Relaxed structures: BiF3

In BiF3, a fraction x of the Bi atoms was replaced by Sb. Every composition used one cell of 8 atoms with 2 of these sites, and the atoms and the lattice relaxed.

BiF3 (Cmcm), relaxed in MS2 (GPAW):
{"group": "Cmcm", "cell": {"a": 3.795, "b": 7.923, "c": 7.266}, "sites": [["Bi", "4c", 0, 0.2468, 0.75], ["F", "4c", 0, 0.0329, 0.25], ["F", "8f", 0, 0.3355, 0.0728]]}

BiF3 (Cmcm), relaxed in LDA (CP2K):
{"group": "Cmcm", "cell": {"a": 3.821, "b": 7.597, "c": 7.173}, "sites": [["Bi", "4c", 0, 0.2703, 0.75], ["F", "4c", 0, 0.0288, 0.25], ["F", "8f", 0, 0.3372, 0.0755]]}

BiSbF6 (Amm2), unstable to distortion according to a learned potential, relaxed in PBEsol (our DFT code) (doubtful: two programs disagree under PBEsol):
{"group": "Amm2", "cell": {"a": 7.274, "b": 3.752, "c": 8.032}, "sites": [["Bi", "2a", 0, 0, 0.3515], ["F", "2a", 0, 0, 0.6264], ["F", "2b", 0.5, 0, 0.5759], ["F", "4c", 0.178, 0, 0.9264], ["F", "4c", 0.3285, 0, 0.2629], ["Sb", "2b", 0.5, 0, 0.8234]]}

BiSbF6 (Amm2), unstable to distortion according to a learned potential, relaxed in MS2 (GPAW):
{"group": "Amm2", "cell": {"a": 7.36, "b": 3.726, "c": 8.114}, "sites": [["Bi", "2a", 0, 0, 0.3559], ["F", "2a", 0, 0, 0.6251], ["F", "2b", 0.5, 0, 0.5777], ["F", "4c", 0.1764, 0, 0.9262], ["F", "4c", 0.3301, 0, 0.2629], ["Sb", "2b", 0.5, 0, 0.8189]]}

BiSbF6 (Amm2), unstable to distortion according to a learned potential, relaxed in LDA (CP2K):
{"group": "Amm2", "cell": {"a": 7.166, "b": 3.782, "c": 7.677}, "sites": [["Bi", "2a", 0, 0, 0.3324], ["F", "2a", 0, 0, 0.6248], ["F", "2b", 0.5, 0, 0.574], ["F", "4c", 0.1771, 0, 0.9285], ["F", "4c", 0.3291, 0, 0.2626], ["Sb", "2b", 0.5, 0, 0.8423]]}

SbF3 (Cmcm), unstable to distortion according to a learned potential, relaxed in r2SCAN (our DFT code) (doubtful: two programs disagree under PBEsol):
{"group": "Cmcm", "cell": {"a": 3.592, "b": 8.568, "c": 7.691}, "sites": [["F", "4c", 0, 0.0155, 0.25], ["F", "8f", 0, 0.334, 0.0845], ["Sb", "4c", 0, 0.2101, 0.75]]}

SbF3 (Cmcm), unstable to distortion according to a learned potential, relaxed in PBEsol (our DFT code) (doubtful: two programs disagree under PBEsol):
{"group": "Cmcm", "cell": {"a": 3.643, "b": 8.385, "c": 7.481}, "sites": [["F", "4c", 0, 0.0166, 0.25], ["F", "8f", 0, 0.3303, 0.0806], ["Sb", "4c", 0, 0.2176, 0.75]]}

SbF3 (Cmcm), unstable to distortion according to a learned potential, relaxed in MS2 (GPAW):
{"group": "Cmcm", "cell": {"a": 3.569, "b": 8.669, "c": 7.667}, "sites": [["F", "4c", 0, 0.0173, 0.25], ["F", "8f", 0, 0.3364, 0.0823], ["Sb", "4c", 0, 0.2053, 0.75]]}

SbF3 (Cmcm), unstable to distortion according to a learned potential, relaxed in LDA (CP2K) (doubtful: it relaxed to a cell whose proportions differ from the given one's by over 8%):
{"group": "Cmcm", "cell": {"a": 3.728, "b": 7.797, "c": 7.189}, "sites": [["F", "4c", 0, 0.0213, 0.25], ["F", "8f", 0, 0.3295, 0.0775], ["Sb", "4c", 0, 0.2398, 0.75]]}
